Relaxed structures: Pm-3m TbMg(100) on I-4 Cu2ZnSnS4(100)

4 cells of TbMg(100) on 1 of Cu2ZnSnS4(100), with [011] along [010]; the film is strained by +0.7% and +0.5% in the plane and −0.6% along its normal. The learned potential PET-MAD placed the film on the substrate, for up to three pairs of terminations. DFT then relaxed up to 6 Å on each side of the interface, with the rest of the substrate held and the rest of the film rigid, and the same atoms of each slab alone.

The interface (18 Cu, 16 Mg, 36 S, 9 Sn, 16 Tb and 9 Zn atoms), relaxed in r2SCAN+rVV10:
104
Lattice="5.3958 0 0 0 10.7689 0 0 0 51.84" pbc="T T F"
S 1.843 4.797 6.651
S 3.369 6.274 6.755
Sn 2.123 8.341 7.865
Zn 5.387 5.524 8.04
Cu 2.264 3.329 8.24
Cu 0.347 10.395 8.63
S 1.499 1.409 9.173
S 4.068 4.079 9.326
S 4.008 9.297 9.338
S 1.252 6.74 9.549
Cu 2.706 5.37 10.644
Zn 2.773 10.751 10.637
Sn 0.036 2.68 10.728
Cu 5.345 8.118 10.791
S 4.066 6.667 11.995
S 1.294 9.521 12.006
S 4.011 1.289 12.122
S 1.458 4.083 12.104
Cu 0 0 13.401
Cu 2.698 2.692 13.401
Zn 0 5.385 13.401
Sn 2.698 8.077 13.401
S 1.393 1.3 14.671
S 3.968 4.085 14.706
S 1.305 6.684 14.829
S 4.125 9.469 14.794
Zn 2.698 0 16.099
Sn 0 2.692 16.099
Cu 2.698 5.385 16.099
Cu 0 8.077 16.099
S 4.091 6.684 17.369
S 1.27 9.469 17.404
S 4.003 1.3 17.526
S 1.428 4.085 17.492
Cu 0 0 18.797
Cu 2.698 2.692 18.797
Zn 0 5.385 18.797
Sn 2.698 8.077 18.797
S 1.393 1.3 20.067
S 3.968 4.085 20.102
S 1.305 6.684 20.224
S 4.125 9.469 20.19
Zn 2.698 0 21.495
Sn 0 2.692 21.495
Cu 2.698 5.385 21.495
Cu 0 8.077 21.495
S 4.091 6.684 22.765
S 1.27 9.469 22.8
S 4.003 1.3 22.922
S 1.428 4.085 22.887
Cu 0 0 24.193
Cu 2.698 2.692 24.193
Zn 0 5.385 24.193
Sn 2.698 8.077 24.193
S 1.44 1.34 25.514
S 4.083 9.488 25.519
S 4.045 4.063 25.576
S 1.295 6.671 25.627
Cu 5.168 7.917 26.783
Cu 2.936 5.52 26.903
Zn 2.6 10.652 26.905
Sn 5.294 2.455 27.137
Zn 5.265 5.763 28.037
S 0.999 9.421 27.974
S 1.419 4.263 28.238
S 3.64 7.148 28.425
Sn 4.426 0.126 28.937
S 2.167 1.594 29.918
Tb 1.708 9.51 30.445
Tb 1.235 4.09 30.973
S 1.292 6.866 31.065
S 3.948 4.272 31.239
Tb 4.018 6.963 31.166
Cu 4.487 9.897 31.343
Cu 0.613 1.081 31.432
Tb 3.542 1.691 32.134
Mg 1.162 7.075 33.649
Mg 3.675 9.481 33.682
Mg 3.783 4.565 33.796
Mg 0.923 1.976 33.866
Tb 1.046 9.886 35.629
Tb 3.696 1.764 35.828
Tb 1.078 4.481 35.781
Tb 3.779 7.126 35.801
Mg 1.049 1.772 37.629
Mg 3.747 4.465 37.629
Mg 1.049 7.157 37.629
Mg 3.747 9.849 37.629
Tb 3.747 1.772 39.511
Tb 1.049 4.465 39.511
Tb 3.747 7.157 39.511
Tb 1.049 9.849 39.511
Mg 1.051 1.773 41.377
Mg 3.749 4.465 41.377
Mg 1.051 7.157 41.377
Mg 3.749 9.849 41.377
Tb 3.748 1.77 43.281
Tb 1.05 4.463 43.281
Tb 3.748 7.155 43.281
Tb 1.05 9.847 43.281
Mg 1.052 1.77 45.217
Mg 3.75 4.463 45.217
Mg 1.052 7.155 45.217
Mg 3.75 9.847 45.217

The strained slab of Pm-3m TbMg(100) alone (16 Mg and 16 Tb atoms), relaxed in r2SCAN+rVV10:
32
Lattice="5.3958 0 0 0 10.7689 0 0 0 26.88" pbc="T T F"
Tb 3.755 1.83 6.898
Tb 1.057 4.523 6.898
Tb 3.755 7.215 6.898
Tb 1.057 9.907 6.898
Mg 1.057 1.83 8.7
Mg 3.755 4.522 8.7
Mg 1.057 7.214 8.7
Mg 3.755 9.907 8.7
Tb 3.755 1.83 10.551
Tb 1.057 4.522 10.551
Tb 3.755 7.215 10.551
Tb 1.057 9.907 10.551
Mg 1.057 1.83 12.446
Mg 3.755 4.522 12.446
Mg 1.057 7.214 12.446
Mg 3.755 9.907 12.446
Tb 3.755 1.83 14.328
Tb 1.057 4.522 14.328
Tb 3.755 7.214 14.328
Tb 1.057 9.907 14.328
Mg 1.059 1.83 16.193
Mg 3.756 4.522 16.193
Mg 1.059 7.215 16.193
Mg 3.756 9.907 16.193
Tb 3.755 1.828 18.097
Tb 1.058 4.52 18.097
Tb 3.755 7.213 18.097
Tb 1.058 9.905 18.097
Mg 1.06 1.828 20.034
Mg 3.758 4.52 20.034
Mg 1.06 7.213 20.034
Mg 3.758 9.905 20.034

The interface (18 Cu, 16 Mg, 36 S, 9 Sn, 16 Tb and 9 Zn atoms), relaxed in r2SCAN+rVV10:
104
Lattice="5.3958 0 0 0 10.7689 0 0 0 51.84" pbc="T T F"
S 3.938 6.584 6.634
S 1.429 9.623 6.569
Sn 2.661 8.156 7.883
Zn 5.148 5.97 8.334
Cu 0.255 10.191 8.276
Cu 2.686 2.675 9.101
S 1.24 1.166 9.427
S 4.138 4.163 9.479
S 1.423 6.748 9.577
S 4.058 9.38 9.558
Cu 0.019 8.05 10.838
Sn 0.029 2.676 10.943
Cu 2.729 5.372 10.854
Zn 2.709 10.719 10.852
S 4.102 6.687 12.154
S 1.262 9.462 12.192
S 3.975 1.28 12.317
S 1.463 4.11 12.288
Cu 0 0 13.58
Cu 2.698 2.692 13.58
Zn 0 5.385 13.58
Sn 2.698 8.077 13.58
S 1.393 1.3 14.851
S 3.968 4.085 14.885
S 1.305 6.684 15.008
S 4.125 9.469 14.973
Zn 2.698 0 16.278
Sn 0 2.692 16.278
Cu 2.698 5.385 16.278
Cu 0 8.077 16.278
S 4.091 6.684 17.549
S 1.27 9.469 17.583
S 4.003 1.3 17.706
S 1.428 4.085 17.671
Cu 0 0 18.976
Cu 2.698 2.692 18.976
Zn 0 5.385 18.976
Sn 2.698 8.077 18.976
S 1.393 1.3 20.247
S 3.968 4.085 20.281
S 1.305 6.684 20.404
S 4.125 9.469 20.369
Zn 2.698 0 21.674
Sn 0 2.692 21.674
Cu 2.698 5.385 21.674
Cu 0 8.077 21.674
S 4.091 6.684 22.944
S 1.27 9.469 22.979
S 4.003 1.3 23.101
S 1.428 4.085 23.067
Cu 0 0 24.372
Cu 2.698 2.692 24.372
Zn 0 5.385 24.372
Sn 2.698 8.077 24.372
S 1.486 1.253 25.649
S 4.021 4.05 25.616
S 1.246 6.727 25.82
S 4.031 9.524 25.816
Cu 2.992 5.615 26.747
Sn 4.875 2.024 26.923
Cu 5.325 8.168 27.068
Zn 2.61 0.045 27.286
S 3.991 6.754 28.398
S 1.052 9.519 28.636
S 0.719 3.438 28.748
Sn 1.515 6.989 28.978
Zn 3.994 4.524 29.186
S 3.533 0.893 29.526
Cu 2.445 2.88 30.258
Cu 5.218 10.373 30.457
Tb 5.058 2.558 31.143
S 5.227 5.271 31.598
S 2.559 7.954 31.591
Tb 2.422 10.632 31.651
Tb 2.527 5.263 31.864
Tb 5.235 7.914 32.029
Mg 2.408 2.524 33.648
Mg 5.146 10.762 33.649
Mg 5.185 5.267 34.065
Mg 2.516 7.903 34.083
Tb 5.156 2.503 35.815
Tb 2.47 10.695 35.793
Tb 2.479 5.2 35.875
Tb 5.188 8.026 35.855
Mg 2.473 2.563 37.708
Mg 5.17 5.256 37.708
Mg 2.473 7.948 37.708
Mg 5.17 10.64 37.708
Tb 5.17 2.563 39.59
Tb 2.473 5.256 39.59
Tb 5.17 7.948 39.59
Tb 2.473 10.64 39.59
Mg 2.474 2.564 41.455
Mg 5.172 5.256 41.455
Mg 2.474 7.948 41.455
Mg 5.172 10.64 41.455
Tb 5.171 2.562 43.359
Tb 2.473 5.254 43.359
Tb 5.171 7.946 43.359
Tb 2.473 10.638 43.359
Mg 2.476 2.562 45.295
Mg 5.173 5.254 45.295
Mg 2.476 7.946 45.295
Mg 5.173 10.638 45.295

The interface (18 Cu, 16 Mg, 36 S, 9 Sn, 16 Tb and 9 Zn atoms), relaxed in r2SCAN+rVV10:
104
Lattice="5.3958 0 0 0 10.7689 0 0 0 51.2" pbc="T T F"
S 1.843 4.797 6.561
S 3.369 6.274 6.665
Sn 2.123 8.341 7.775
Zn 5.387 5.524 7.95
Cu 2.264 3.329 8.15
Cu 0.347 10.395 8.54
S 1.499 1.409 9.083
S 4.068 4.079 9.236
S 4.008 9.297 9.248
S 1.252 6.74 9.459
Zn 2.773 10.751 10.547
Sn 0.036 2.68 10.638
Cu 2.706 5.37 10.554
Cu 5.345 8.118 10.701
S 4.066 6.667 11.905
S 1.294 9.521 11.916
S 4.011 1.289 12.031
S 1.458 4.083 12.014
Cu 0 0 13.311
Cu 2.698 2.692 13.311
Zn 0 5.385 13.311
Sn 2.698 8.077 13.311
S 1.393 1.3 14.581
S 3.968 4.085 14.616
S 1.305 6.684 14.738
S 4.125 9.469 14.704
Zn 2.698 0 16.009
Sn 0 2.692 16.009
Cu 2.698 5.385 16.009
Cu 0 8.077 16.009
S 4.091 6.684 17.279
S 1.27 9.469 17.314
S 4.003 1.3 17.436
S 1.428 4.085 17.401
Cu 0 0 18.707
Cu 2.698 2.692 18.707
Zn 0 5.385 18.707
Sn 2.698 8.077 18.707
S 1.393 1.3 19.977
S 3.968 4.085 20.012
S 1.305 6.684 20.134
S 4.125 9.469 20.099
Zn 2.698 0 21.404
Sn 0 2.692 21.404
Cu 2.698 5.385 21.404
Cu 0 8.077 21.404
S 4.091 6.684 22.675
S 1.27 9.469 22.71
S 4.003 1.3 22.832
S 1.428 4.085 22.797
Cu 0 0 24.102
Cu 2.698 2.692 24.102
Zn 0 5.385 24.102
Sn 2.698 8.077 24.102
S 1.42 1.257 25.338
S 3.931 4.146 25.406
S 1.273 6.709 25.548
S 4.12 9.455 25.503
Sn 5.391 2.684 26.667
Zn 2.535 10.571 26.822
Cu 2.7 5.473 26.903
Cu 5.359 8.103 26.948
S 3.936 1.296 28.015
S 1.49 3.92 28.172
S 3.9 6.864 28.235
S 1.398 9.266 28.287
Zn 0.51 5.951 28.457
Cu 5.239 10.55 29.142
Mg 4.534 1.962 30.271
Cu 1.686 0.995 30.443
S 1.225 6.45 30.711
Mg 3.828 6.689 30.74
S 3.98 4.196 30.784
Mg 1.195 8.96 30.844
Mg 1.464 3.704 30.853
Sn 3.787 10.325 31.376
Tb 1.124 0.698 33.109
Tb 3.861 3.536 33.335
Tb 1.105 6.16 33.404
Tb 3.809 8.591 33.681
Mg 3.816 0.697 35.232
Mg 1.145 3.342 35.182
Mg 1.114 8.818 35.314
Mg 3.81 5.99 35.352
Tb 1.119 0.672 37.102
Tb 3.817 3.364 37.102
Tb 1.119 6.056 37.102
Tb 3.817 8.748 37.102
Mg 3.817 0.672 38.984
Mg 1.119 3.364 38.984
Mg 3.817 6.056 38.984
Mg 1.119 8.748 38.984
Tb 1.119 0.672 40.873
Tb 3.817 3.364 40.873
Tb 1.119 6.057 40.873
Tb 3.817 8.749 40.873
Mg 3.82 0.673 42.76
Mg 1.122 3.365 42.76
Mg 3.82 6.058 42.76
Mg 1.122 8.75 42.76
Tb 1.121 0.67 44.583
Tb 3.819 3.363 44.583
Tb 1.121 6.055 44.583
Tb 3.819 8.747 44.583

The strained slab of Pm-3m TbMg(100) alone (16 Mg and 16 Tb atoms), relaxed in r2SCAN+rVV10:
32
Lattice="5.3958 0 0 0 10.7689 0 0 0 26.88" pbc="T T F"
Mg 3.764 0.619 6.833
Mg 1.056 3.32 6.839
Mg 3.766 5.999 6.828
Mg 1.05 8.711 6.837
Tb 1.063 0.624 8.811
Tb 3.756 3.314 8.812
Tb 1.061 6.012 8.811
Tb 3.752 8.7 8.81
Mg 3.759 0.623 10.695
Mg 1.056 3.318 10.694
Mg 3.757 6.008 10.695
Mg 1.053 8.704 10.695
Tb 1.055 0.625 12.557
Tb 3.753 3.318 12.557
Tb 1.055 6.01 12.557
Tb 3.753 8.702 12.557
Mg 3.753 0.625 14.439
Mg 1.055 3.318 14.439
Mg 3.753 6.01 14.439
Mg 1.055 8.702 14.439
Tb 1.055 0.626 16.328
Tb 3.753 3.318 16.328
Tb 1.055 6.011 16.328
Tb 3.753 8.703 16.328
Mg 3.755 0.627 18.215
Mg 1.058 3.319 18.215
Mg 3.755 6.011 18.215
Mg 1.058 8.704 18.215
Tb 1.057 0.624 20.038
Tb 3.755 3.317 20.038
Tb 1.057 6.009 20.038
Tb 3.755 8.701 20.038
